Relaxed point defects in CaTa2O4 (Pbcm)

Each is one defect in a periodic cell, named by the atoms that it adds and removes. Nearby atoms may have rearranged, and its site needn't be the most stable one. Unless it was free, the lattice is the bulk crystal's, which may come from another functional.

One Ca vacancy (Ca15O64Ta32, charge -2), loosely relaxed in r2SCAN:
111
Lattice="-11.6335 0 0 -5.8168 10.126 0 0 0 -11.8987" pbc="T T T"
Ca -12.451 3.559 -11.888
Ca -12.773 8.892 -11.896
O -6.505 0.359 -10.276
O -5.131 2.885 -10.279
O -12.316 5.4 -10.286
O -6.507 5.409 -10.287
O -10.949 7.959 -10.287
O -5.12 7.959 -10.272
O -9.449 0.343 -10.167
O -3.618 0.364 -10.202
O -0.73 0.373 -10.173
O -10.949 2.899 -10.201
O -8.009 2.886 -10.194
O -2.186 2.883 -10.208
O -9.433 5.418 -10.225
O -3.63 5.423 -10.213
O -13.84 7.944 -10.207
O -7.978 7.985 -10.23
Ta -9.463 2.036 -8.951
Ta -12.366 2.043 -8.896
Ta -6.558 2.033 -8.919
Ta -3.633 2.056 -8.919
Ta -13.817 4.585 -8.94
Ta -10.892 4.568 -8.917
Ta -8.005 4.584 -8.927
Ta -5.08 4.565 -8.928
Ta -15.269 7.115 -8.922
Ta -12.369 7.095 -8.933
Ta -9.442 7.122 -8.948
Ta -6.555 7.107 -8.935
Ta -16.707 9.646 -8.914
Ta -10.896 9.628 -8.925
Ta -8.003 9.647 -8.908
Ta -13.832 9.651 -8.921
O -9.427 0.358 -7.622
O -6.504 0.354 -7.563
O -3.628 0.355 -7.627
O -10.935 2.901 -7.553
O -8.027 2.882 -7.642
O -5.133 2.894 -7.563
O -2.209 2.902 -7.628
O -12.325 5.432 -7.57
O -9.425 5.435 -7.642
O -6.507 5.421 -7.573
O -3.615 5.414 -7.639
O -13.831 7.94 -7.635
O -8.021 7.941 -7.639
O -5.128 7.946 -7.562
O -10.941 7.952 -7.578
O -0.696 0.357 -7.54
Ca -10.574 1.266 -5.952
Ca -4.764 1.266 -5.951
Ca -12.699 3.815 -5.954
Ca -6.904 3.798 -5.956
Ca -10.556 6.34 -5.957
Ca -4.739 6.319 -5.947
Ca -6.882 8.846 -5.949
Ca -12.722 8.862 -5.947
O -12.332 2.176 -4.363
O -9.432 2.175 -4.281
O -6.508 2.178 -4.342
O -3.632 2.18 -4.274
O -13.843 4.718 -4.266
O -10.948 4.715 -4.34
O -8.018 4.717 -4.269
O -5.128 4.709 -4.323
O -15.246 7.226 -4.26
O -12.326 7.236 -4.333
O -9.437 7.246 -4.261
O -6.511 7.226 -4.334
O -16.756 9.76 -4.349
O -13.848 9.775 -4.262
O -10.953 9.766 -4.338
O -8.03 9.757 -4.276
Ta -9.463 0.496 -2.953
Ta -6.564 0.501 -2.984
Ta -3.635 0.477 -2.984
Ta -0.739 0.492 -3.006
Ta -10.895 3.015 -2.989
Ta -8.017 3.007 -2.983
Ta -5.088 3.03 -2.978
Ta -2.188 3.013 -2.994
Ta -9.454 5.544 -2.981
Ta -3.626 5.536 -2.954
Ta -12.38 5.554 -2.968
Ta -6.559 5.565 -2.97
Ta -13.821 8.074 -2.976
Ta -10.904 8.093 -2.975
Ta -8.001 8.074 -2.963
Ta -5.082 8.092 -2.987
O -12.366 2.16 -1.729
O -9.454 2.19 -1.738
O -3.622 2.171 -1.703
O -13.799 4.674 -1.669
O -8.027 4.714 -1.696
O -15.254 7.243 -1.679
O -9.45 7.237 -1.692
O -16.768 9.762 -1.704
O -13.829 9.771 -1.708
O -8.007 9.775 -1.693
O -6.509 2.173 -1.625
O -10.94 4.702 -1.632
O -5.135 4.702 -1.618
O -12.326 7.248 -1.614
O -6.502 7.257 -1.615
O -10.951 9.775 -1.625
Ca -4.733 1.266 -0.002
Ca -6.956 3.768 -0.007
Ca -10.598 6.336 -0.005
Ca -4.78 6.323 0.001
Ca -6.635 9.101 -0.015

One Ta vacancy (Ca16O64Ta31, charge +1), loosely relaxed in r2SCAN:
111
Lattice="-11.6335 0 0 -5.8168 10.126 0 0 0 -11.8987" pbc="T T T"
Ca -7.153 3.909 -11.742
O -6.484 0.281 -10.251
O -0.689 0.309 -10.267
O -6.31 5.46 -10.269
O -10.927 7.916 -10.25
O -9.444 0.264 -10.197
O -3.606 0.33 -10.218
O -8.006 2.608 -10.208
O -2.177 2.832 -10.21
O -10.85 2.867 -10.231
O -5.219 2.899 -10.211
O -12.307 5.366 -10.249
O -3.561 5.377 -10.197
O -9.522 5.451 -10.195
O -7.984 7.807 -10.175
O -13.803 7.894 -10.233
O -5.095 7.914 -10.241
Ta -9.38 1.913 -8.927
Ta -6.605 1.899 -8.926
Ta -12.331 1.998 -8.926
Ta -3.636 2.019 -8.926
Ta -13.779 4.516 -8.926
Ta -10.859 4.6 -8.926
Ta -5.01 4.607 -8.926
Ta -9.505 7.048 -8.926
Ta -6.447 7.018 -8.926
Ta -15.21 7.079 -8.926
Ta -12.37 7.059 -8.926
Ta -16.722 9.581 -8.926
Ta -13.803 9.552 -8.926
Ta -10.857 9.591 -8.926
Ta -7.993 9.576 -8.926
O -9.444 0.265 -7.656
O -3.561 5.377 -7.654
O -9.522 5.451 -7.657
O -7.983 7.808 -7.677
O -6.484 0.281 -7.602
O -3.606 0.33 -7.634
O -0.688 0.31 -7.586
O -8.007 2.61 -7.646
O -2.177 2.832 -7.642
O -10.849 2.868 -7.623
O -5.219 2.9 -7.641
O -12.306 5.366 -7.603
O -6.309 5.461 -7.582
O -13.803 7.895 -7.619
O -10.928 7.917 -7.602
O -5.095 7.915 -7.611
Ca -7.152 3.908 -6.111
Ca -10.525 1.26 -5.937
Ca -4.781 1.344 -5.931
Ca -12.726 3.793 -5.925
Ca -10.573 6.347 -5.916
Ca -4.71 6.302 -5.936
Ca -6.95 8.849 -5.938
Ca -12.725 8.88 -5.917
O -12.324 2.204 -4.329
O -9.44 2.225 -4.265
O -3.623 2.224 -4.264
O -6.522 2.252 -4.34
O -10.957 4.738 -4.327
O -13.841 4.751 -4.267
O -8.032 4.764 -4.259
O -5.128 4.752 -4.311
O -15.253 7.288 -4.263
O -12.329 7.277 -4.327
O -9.441 7.291 -4.264
O -6.51 7.274 -4.327
O -16.771 9.803 -4.328
O -13.847 9.824 -4.266
O -10.957 9.822 -4.334
O -8.027 9.814 -4.263
Ta -9.455 0.525 -2.977
Ta -3.644 0.526 -2.977
Ta -0.746 0.534 -2.977
Ta -6.567 0.559 -2.977
Ta -10.9 3.068 -2.977
Ta -8.004 3.065 -2.977
Ta -5.093 3.082 -2.977
Ta -2.193 3.052 -2.976
Ta -12.381 5.601 -2.977
Ta -9.46 5.59 -2.977
Ta -6.56 5.602 -2.977
Ta -3.638 5.588 -2.977
Ta -13.827 8.122 -2.977
Ta -10.902 8.142 -2.977
Ta -8.009 8.118 -2.977
Ta -5.082 8.131 -2.977
O -9.44 2.225 -1.688
O -3.624 2.224 -1.69
O -13.841 4.752 -1.685
O -8.031 4.765 -1.695
O -15.253 7.288 -1.69
O -9.44 7.292 -1.69
O -13.846 9.823 -1.688
O -8.027 9.814 -1.692
O -12.325 2.204 -1.625
O -6.521 2.252 -1.614
O -10.956 4.739 -1.626
O -5.129 4.752 -1.643
O -12.329 7.278 -1.627
O -6.51 7.274 -1.627
O -16.771 9.803 -1.625
O -10.957 9.822 -1.621
Ca -10.527 1.26 -0.017
Ca -4.781 1.344 -0.023
Ca -12.725 3.793 -0.028
Ca -10.572 6.347 -0.038
Ca -4.71 6.302 -0.018
Ca -6.951 8.849 -0.016
Ca -12.725 8.88 -0.037

One Ta vacancy (Ca16O64Ta31, charge -1, atomic moments summing to 1.4 μB), loosely relaxed in r2SCAN:
111
Lattice="-11.6335 0 0 -5.8168 10.126 0 0 0 -11.8987" pbc="T T T"
Ca -10.503 1.25 -11.892
Ca -4.716 6.284 -11.891
Ca -6.913 8.854 -11.897
Ca -7.292 3.999 -11.643
O -6.48 0.282 -10.266
O -0.685 0.315 -10.273
O -10.903 2.849 -10.269
O -12.293 5.366 -10.26
O -6.316 5.474 -10.289
O -10.919 7.912 -10.265
O -5.095 7.92 -10.268
O -9.44 0.251 -10.209
O -3.619 0.334 -10.225
O -8.029 2.59 -10.216
O -2.187 2.839 -10.212
O -5.18 2.89 -10.235
O -9.483 5.408 -10.226
O -3.56 5.375 -10.208
O -13.797 7.887 -10.227
O -7.992 7.875 -10.205
Ta -9.409 1.939 -8.926
Ta -6.6 1.932 -8.926
Ta -12.348 1.995 -8.926
Ta -3.646 2.023 -8.926
Ta -13.779 4.53 -8.926
Ta -10.815 4.558 -8.926
Ta -5.039 4.59 -8.926
Ta -12.342 7.049 -8.926
Ta -9.431 7.015 -8.926
Ta -6.499 7.032 -8.926
Ta -15.224 7.072 -8.926
Ta -16.713 9.569 -8.926
Ta -13.801 9.56 -8.926
Ta -10.861 9.58 -8.926
Ta -8.001 9.597 -8.926
O -9.439 0.251 -7.644
O -6.48 0.283 -7.586
O -3.619 0.335 -7.627
O -0.684 0.315 -7.579
O -8.028 2.59 -7.637
O -10.903 2.849 -7.584
O -2.187 2.84 -7.64
O -5.18 2.89 -7.618
O -12.292 5.367 -7.592
O -9.482 5.408 -7.625
O -3.559 5.375 -7.645
O -6.316 5.475 -7.564
O -13.797 7.887 -7.625
O -10.919 7.912 -7.587
O -7.992 7.875 -7.647
O -5.095 7.92 -7.584
Ca -7.296 4.002 -6.212
Ca -10.504 1.25 -5.961
Ca -12.707 3.783 -5.953
Ca -10.569 6.343 -5.952
Ca -4.716 6.283 -5.961
Ca -6.913 8.854 -5.956
Ca -4.821 1.363 -5.949
Ca -12.715 8.871 -5.941
O -12.323 2.202 -4.326
O -9.438 2.226 -4.265
O -3.626 2.219 -4.264
O -6.523 2.253 -4.333
O -13.831 4.744 -4.27
O -10.951 4.739 -4.328
O -8.029 4.767 -4.254
O -5.117 4.754 -4.3
O -15.252 7.283 -4.263
O -12.327 7.274 -4.326
O -9.443 7.288 -4.264
O -6.509 7.272 -4.326
O -16.763 9.805 -4.326
O -13.839 9.819 -4.268
O -10.955 9.821 -4.33
O -8.019 9.809 -4.264
Ta -9.449 0.524 -2.977
Ta -3.639 0.524 -2.977
Ta -0.743 0.531 -2.977
Ta -6.564 0.56 -2.977
Ta -2.19 3.049 -2.977
Ta -10.9 3.066 -2.977
Ta -7.996 3.065 -2.977
Ta -5.095 3.08 -2.977
Ta -12.378 5.596 -2.977
Ta -9.46 5.592 -2.977
Ta -6.554 5.6 -2.977
Ta -3.631 5.585 -2.976
Ta -13.82 8.119 -2.977
Ta -10.903 8.142 -2.977
Ta -8.005 8.116 -2.977
Ta -5.081 8.128 -2.977
O -9.437 2.226 -1.689
O -3.625 2.219 -1.69
O -13.831 4.744 -1.683
O -8.029 4.767 -1.7
O -5.118 4.754 -1.653
O -15.251 7.284 -1.69
O -9.442 7.289 -1.689
O -13.839 9.819 -1.686
O -8.018 9.809 -1.69
O -12.323 2.202 -1.628
O -6.523 2.252 -1.621
O -10.951 4.739 -1.626
O -12.327 7.274 -1.628
O -6.509 7.272 -1.628
O -16.762 9.805 -1.628
O -10.954 9.822 -1.624
Ca -4.819 1.362 -0.004
Ca -12.707 3.783 -0.001
Ca -10.569 6.343 -0.002
Ca -12.715 8.871 -0.013

One Ta vacancy (Ca16O64Ta31, charge -3), loosely relaxed in r2SCAN:
111
Lattice="-11.6335 0 0 -5.8168 10.126 0 0 0 -11.8987" pbc="T T T"
Ca -10.493 1.228 -11.871
Ca -4.909 1.418 -11.889
Ca -12.674 3.762 -11.885
Ca -4.754 6.208 -11.876
Ca -6.857 8.848 -11.886
Ca -12.723 8.899 -11.895
Ca -7.87 4.398 -11.349
O -6.456 0.308 -10.286
O -0.653 0.33 -10.282
O -10.909 2.858 -10.308
O -12.296 5.39 -10.284
O -9.511 5.445 -10.28
O -6.311 5.484 -10.289
O -5.075 7.934 -10.3
O -10.922 7.951 -10.284
O -9.408 0.265 -10.22
O -3.603 0.354 -10.233
O -7.978 2.605 -10.226
O -5.073 2.886 -10.221
O -2.155 2.855 -10.211
O -3.541 5.389 -10.218
O -13.783 7.907 -10.223
O -7.987 7.93 -10.227
Ta -12.323 2.006 -8.926
Ta -9.391 1.994 -8.926
Ta -6.548 1.992 -8.926
Ta -3.608 2.032 -8.926
Ta -10.814 4.538 -8.926
Ta -13.769 4.554 -8.926
Ta -5.038 4.572 -8.926
Ta -15.22 7.083 -8.926
Ta -12.324 7.069 -8.926
Ta -9.389 7.056 -8.926
Ta -6.518 7.059 -8.926
Ta -16.681 9.574 -8.926
Ta -13.777 9.594 -8.926
Ta -10.848 9.605 -8.926
Ta -7.982 9.623 -8.926
O -9.407 0.265 -7.632
O -6.456 0.309 -7.567
O -0.652 0.33 -7.569
O -3.603 0.354 -7.619
O -7.978 2.605 -7.626
O -5.073 2.887 -7.631
O -2.155 2.855 -7.641
O -12.296 5.39 -7.568
O -9.51 5.445 -7.573
O -3.541 5.39 -7.634
O -6.311 5.484 -7.563
O -13.783 7.907 -7.629
O -7.987 7.93 -7.625
O -5.075 7.934 -7.553
O -10.922 7.951 -7.568
O -10.908 2.858 -7.544
Ca -7.87 4.398 -6.504
Ca -10.493 1.227 -5.982
Ca -4.91 1.418 -5.963
Ca -12.673 3.762 -5.967
Ca -4.754 6.208 -5.976
Ca -10.7 6.4 -5.954
Ca -6.856 8.848 -5.966
Ca -12.723 8.899 -5.958
O -12.313 2.172 -4.327
O -9.432 2.194 -4.264
O -6.504 2.185 -4.293
O -3.615 2.177 -4.266
O -13.811 4.709 -4.271
O -10.935 4.712 -4.339
O -7.997 4.718 -4.252
O -5.078 4.72 -4.274
O -15.251 7.245 -4.268
O -9.439 7.243 -4.273
O -6.505 7.234 -4.328
O -12.33 7.255 -4.332
O -16.755 9.776 -4.327
O -13.841 9.785 -4.264
O -10.945 9.785 -4.331
O -8.003 9.767 -4.262
Ta -9.445 0.495 -2.977
Ta -6.55 0.52 -2.977
Ta -3.63 0.486 -2.977
Ta -0.734 0.498 -2.977
Ta -10.888 3.037 -2.977
Ta -7.97 3.023 -2.977
Ta -5.079 3.037 -2.977
Ta -2.179 3.012 -2.977
Ta -12.365 5.564 -2.977
Ta -9.442 5.552 -2.977
Ta -6.532 5.554 -2.977
Ta -3.615 5.551 -2.977
Ta -13.821 8.084 -2.977
Ta -10.895 8.109 -2.977
Ta -7.998 8.073 -2.977
Ta -5.074 8.088 -2.977
O -9.432 2.194 -1.689
O -6.504 2.185 -1.661
O -3.615 2.177 -1.688
O -13.81 4.709 -1.683
O -7.997 4.718 -1.701
O -5.078 4.72 -1.679
O -15.25 7.245 -1.685
O -9.438 7.243 -1.681
O -13.84 9.785 -1.69
O -8.002 9.767 -1.691
O -12.313 2.173 -1.627
O -10.935 4.713 -1.615
O -6.505 7.235 -1.625
O -12.33 7.255 -1.623
O -16.754 9.776 -1.627
O -10.945 9.786 -1.622
Ca -10.7 6.4 0.001

One Ta vacancy (Ca16O64Ta31, charge -5), loosely relaxed in r2SCAN:
111
Lattice="-11.6335 0 0 -5.8168 10.126 0 0 0 -11.8987" pbc="T T T"
Ca -10.413 1.254 -11.857
Ca -4.938 1.416 -11.874
Ca -12.66 3.75 -11.854
Ca -4.741 6.212 -11.877
Ca -6.827 8.837 -11.859
Ca -12.74 8.882 -11.865
Ca -7.892 4.39 -11.149
O -8.048 2.449 -10.365
O -6.272 5.561 -10.383
O -6.482 0.296 -10.295
O -0.68 0.333 -10.287
O -10.955 2.848 -10.323
O -12.336 5.401 -10.304
O -9.589 5.482 -10.333
O -5.088 7.948 -10.311
O -10.971 7.961 -10.303
O -9.437 0.224 -10.219
O -3.637 0.354 -10.235
O -5.089 2.877 -10.228
O -2.188 2.856 -10.214
O -3.559 5.392 -10.224
O -13.815 7.897 -10.227
O -8.015 7.946 -10.235
Ta -12.352 2.004 -8.927
Ta -9.419 2.004 -8.927
Ta -6.596 2.026 -8.925
Ta -3.645 2.034 -8.926
Ta -10.824 4.53 -8.926
Ta -13.803 4.56 -8.926
Ta -5.115 4.556 -8.926
Ta -15.252 7.076 -8.927
Ta -12.351 7.061 -8.926
Ta -9.407 7.05 -8.926
Ta -6.552 7.054 -8.927
Ta -16.706 9.569 -8.927
Ta -13.805 9.586 -8.926
Ta -10.887 9.605 -8.926
Ta -8.013 9.624 -8.926
O -9.437 0.224 -7.635
O -6.482 0.297 -7.556
O -0.68 0.334 -7.567
O -3.636 0.354 -7.617
O -5.089 2.878 -7.623
O -2.188 2.856 -7.638
O -3.559 5.392 -7.63
O -13.815 7.897 -7.625
O -8.014 7.946 -7.617
O -8.05 2.448 -7.486
O -10.955 2.848 -7.531
O -12.336 5.401 -7.548
O -9.589 5.481 -7.52
O -6.271 5.562 -7.47
O -5.087 7.949 -7.543
O -10.971 7.961 -7.548
Ca -7.891 4.391 -6.705
Ca -10.407 1.256 -5.996
Ca -4.937 1.416 -5.978
Ca -12.658 3.749 -5.999
Ca -4.74 6.212 -5.976
Ca -6.824 8.838 -5.994
Ca -12.739 8.882 -5.987
Ca -10.712 6.422 -5.939
O -12.288 2.177 -4.323
O -9.404 2.202 -4.254
O -6.476 2.183 -4.285
O -3.593 2.172 -4.271
O -13.78 4.707 -4.271
O -10.91 4.715 -4.332
O -7.964 4.716 -4.27
O -5.043 4.72 -4.267
O -9.412 7.247 -4.269
O -6.476 7.242 -4.322
O -15.221 7.252 -4.266
O -12.312 7.26 -4.326
O -16.721 9.787 -4.328
O -13.812 9.79 -4.264
O -10.916 9.784 -4.327
O -7.968 9.767 -4.264
Ta -9.418 0.503 -2.977
Ta -6.52 0.521 -2.977
Ta -3.6 0.487 -2.977
Ta -0.702 0.501 -2.977
Ta -10.863 3.042 -2.976
Ta -7.941 3.034 -2.976
Ta -5.05 3.037 -2.977
Ta -2.154 3.013 -2.977
Ta -9.405 5.55 -2.977
Ta -12.338 5.565 -2.977
Ta -6.507 5.552 -2.977
Ta -3.587 5.552 -2.977
Ta -13.792 8.09 -2.977
Ta -10.869 8.111 -2.977
Ta -7.967 8.076 -2.977
Ta -5.047 8.095 -2.977
O -9.404 2.202 -1.698
O -6.475 2.183 -1.669
O -3.593 2.172 -1.682
O -13.779 4.708 -1.683
O -7.963 4.717 -1.683
O -5.043 4.72 -1.686
O -9.411 7.248 -1.684
O -15.22 7.253 -1.688
O -13.812 9.79 -1.69
O -7.968 9.767 -1.689
O -12.288 2.178 -1.63
O -10.91 4.716 -1.622
O -6.475 7.243 -1.632
O -12.312 7.261 -1.628
O -16.721 9.787 -1.626
O -10.916 9.785 -1.627
Ca -10.712 6.423 -0.014

One Ta vacancy (Ca16O64Ta31, charge -2, atomic moments summing to 0.7 μB), loosely relaxed in r2SCAN:
111
Lattice="-11.6335 0 0 -5.8168 10.126 0 0 0 -11.8987" pbc="T T T"
Ca -10.5 1.23 -11.883
Ca -12.682 3.758 -11.895
Ca -4.743 6.21 -11.892
Ca -6.874 8.846 -11.897
Ca -7.864 4.398 -11.378
O -6.456 0.304 -10.277
O -0.66 0.319 -10.276
O -10.905 2.859 -10.3
O -12.29 5.383 -10.277
O -9.505 5.464 -10.276
O -6.304 5.49 -10.293
O -10.918 7.941 -10.27
O -5.075 7.929 -10.278
O -9.412 0.271 -10.218
O -3.603 0.347 -10.231
O -7.971 2.622 -10.207
O -2.159 2.849 -10.209
O -5.088 2.896 -10.213
O -3.541 5.387 -10.21
O -13.784 7.91 -10.224
O -7.975 7.891 -10.208
Ta -12.325 2.002 -8.926
Ta -9.393 1.991 -8.926
Ta -6.559 1.973 -8.926
Ta -3.614 2.026 -8.926
Ta -13.762 4.546 -8.926
Ta -10.818 4.529 -8.926
Ta -5.017 4.575 -8.926
Ta -15.214 7.083 -8.926
Ta -12.334 7.066 -8.926
Ta -9.431 7.056 -8.926
Ta -6.476 7.053 -8.926
Ta -16.681 9.584 -8.926
Ta -13.779 9.595 -8.926
Ta -10.845 9.606 -8.926
Ta -7.983 9.613 -8.926
O -9.411 0.271 -7.634
O -6.455 0.305 -7.575
O -3.603 0.347 -7.621
O -0.66 0.32 -7.575
O -7.97 2.622 -7.645
O -2.159 2.849 -7.643
O -10.905 2.86 -7.552
O -5.088 2.896 -7.639
O -12.29 5.384 -7.576
O -3.541 5.388 -7.642
O -9.505 5.464 -7.576
O -6.303 5.49 -7.56
O -13.783 7.909 -7.629
O -10.918 7.942 -7.582
O -7.975 7.891 -7.644
O -5.074 7.93 -7.574
Ca -7.864 4.399 -6.475
Ca -10.5 1.23 -5.969
Ca -4.906 1.428 -5.95
Ca -12.682 3.758 -5.958
Ca -4.743 6.211 -5.96
Ca -6.874 8.846 -5.955
Ca -10.706 6.398 -5.934
Ca -12.722 8.903 -5.946
O -12.312 2.171 -4.328
O -9.431 2.196 -4.265
O -6.504 2.189 -4.295
O -3.613 2.18 -4.266
O -13.811 4.712 -4.271
O -10.936 4.711 -4.341
O -5.078 4.721 -4.276
O -15.249 7.248 -4.268
O -9.438 7.246 -4.273
O -6.503 7.235 -4.331
O -12.33 7.256 -4.333
O -16.757 9.774 -4.33
O -13.842 9.788 -4.264
O -10.945 9.789 -4.334
O -8.005 9.769 -4.262
O -7.999 4.721 -4.247
Ta -9.445 0.496 -2.977
Ta -6.55 0.524 -2.977
Ta -3.629 0.488 -2.977
Ta -0.735 0.498 -2.977
Ta -10.887 3.037 -2.977
Ta -7.97 3.023 -2.977
Ta -5.078 3.04 -2.977
Ta -2.178 3.014 -2.977
Ta -12.365 5.566 -2.977
Ta -9.445 5.555 -2.977
Ta -6.53 5.557 -2.977
Ta -3.613 5.551 -2.977
Ta -13.82 8.086 -2.977
Ta -10.895 8.112 -2.977
Ta -7.997 8.075 -2.977
Ta -5.074 8.091 -2.977
O -9.431 2.196 -1.689
O -6.504 2.188 -1.659
O -3.612 2.18 -1.688
O -13.811 4.712 -1.683
O -7.998 4.721 -1.706
O -5.078 4.721 -1.678
O -15.248 7.248 -1.686
O -9.437 7.246 -1.68
O -13.842 9.788 -1.69
O -8.005 9.769 -1.692
O -12.312 2.172 -1.626
O -10.935 4.712 -1.613
O -6.503 7.235 -1.622
O -12.33 7.257 -1.621
O -16.757 9.775 -1.624
O -10.945 9.789 -1.62
Ca -4.905 1.428 -0.003
Ca -10.706 6.398 -0.02
Ca -12.722 8.903 -0.008

One Ta vacancy (Ca16O64Ta31, charge -4, atomic moments summing to 0.7 μB), loosely relaxed in r2SCAN:
111
Lattice="-11.6335 0 0 -5.8168 10.126 0 0 0 -11.8987" pbc="T T T"
Ca -10.464 1.242 -11.868
Ca -4.92 1.418 -11.883
Ca -12.666 3.754 -11.864
Ca -4.755 6.212 -11.875
Ca -6.839 8.84 -11.866
Ca -12.727 8.884 -11.874
Ca -7.89 4.403 -11.298
O -6.476 0.305 -10.29
O -0.676 0.332 -10.284
O -8.013 2.557 -10.277
O -10.945 2.851 -10.318
O -12.323 5.398 -10.296
O -9.55 5.454 -10.311
O -6.304 5.511 -10.336
O -5.093 7.942 -10.308
O -10.956 7.957 -10.298
O -9.429 0.256 -10.22
O -3.628 0.356 -10.234
O -5.089 2.883 -10.223
O -2.182 2.857 -10.214
O -3.555 5.395 -10.22
O -13.808 7.906 -10.222
O -8.01 7.942 -10.233
Ta -12.349 2.005 -8.926
Ta -9.42 2.011 -8.926
Ta -6.576 2.003 -8.926
Ta -3.633 2.033 -8.926
Ta -10.828 4.53 -8.926
Ta -13.791 4.559 -8.926
Ta -5.073 4.571 -8.926
Ta -15.246 7.083 -8.926
Ta -12.342 7.066 -8.926
Ta -9.398 7.05 -8.926
Ta -6.552 7.056 -8.926
Ta -16.701 9.575 -8.926
Ta -13.8 9.597 -8.926
Ta -10.872 9.602 -8.926
Ta -8.007 9.624 -8.926
O -9.429 0.256 -7.632
O -6.476 0.306 -7.562
O -0.676 0.332 -7.569
O -3.628 0.356 -7.618
O -8.013 2.557 -7.575
O -5.088 2.884 -7.629
O -2.182 2.857 -7.639
O -12.323 5.399 -7.556
O -3.555 5.395 -7.632
O -13.808 7.907 -7.63
O -8.009 7.942 -7.619
O -10.955 7.957 -7.554
O -10.945 2.851 -7.534
O -9.549 5.454 -7.542
O -6.304 5.511 -7.517
O -5.092 7.941 -7.545
Ca -7.89 4.403 -6.555
Ca -10.463 1.243 -5.984
Ca -4.92 1.418 -5.97
Ca -12.665 3.754 -5.989
Ca -4.755 6.212 -5.977
Ca -6.838 8.84 -5.986
Ca -12.726 8.884 -5.979
Ca -10.705 6.41 -5.95
O -12.293 2.173 -4.325
O -9.41 2.196 -4.262
O -6.483 2.182 -4.289
O -3.596 2.172 -4.269
O -13.786 4.705 -4.271
O -10.912 4.712 -4.336
O -7.972 4.715 -4.258
O -5.053 4.718 -4.271
O -15.229 7.245 -4.268
O -9.418 7.242 -4.272
O -6.482 7.236 -4.326
O -12.313 7.255 -4.328
O -16.73 9.779 -4.326
O -13.817 9.784 -4.265
O -10.921 9.783 -4.329
O -7.976 9.764 -4.264
Ta -9.423 0.496 -2.977
Ta -6.526 0.517 -2.977
Ta -3.605 0.484 -2.977
Ta -0.71 0.497 -2.977
Ta -10.868 3.037 -2.977
Ta -7.949 3.024 -2.977
Ta -5.056 3.035 -2.977
Ta -2.158 3.01 -2.977
Ta -3.592 5.549 -2.977
Ta -12.343 5.562 -2.977
Ta -9.417 5.55 -2.977
Ta -6.51 5.552 -2.977
Ta -13.798 8.084 -2.977
Ta -10.874 8.108 -2.977
Ta -7.975 8.073 -2.977
Ta -5.052 8.09 -2.977
O -9.41 2.196 -1.692
O -6.483 2.182 -1.665
O -3.596 2.172 -1.684
O -13.786 4.706 -1.683
O -7.972 4.715 -1.696
O -5.053 4.718 -1.682
O -15.228 7.245 -1.686
O -9.417 7.242 -1.682
O -13.816 9.784 -1.69
O -7.976 9.765 -1.69
O -12.292 2.174 -1.628
O -10.912 4.713 -1.618
O -6.482 7.237 -1.628
O -12.313 7.256 -1.626
O -16.729 9.78 -1.628
O -10.921 9.784 -1.625
Ca -10.705 6.411 -0.004
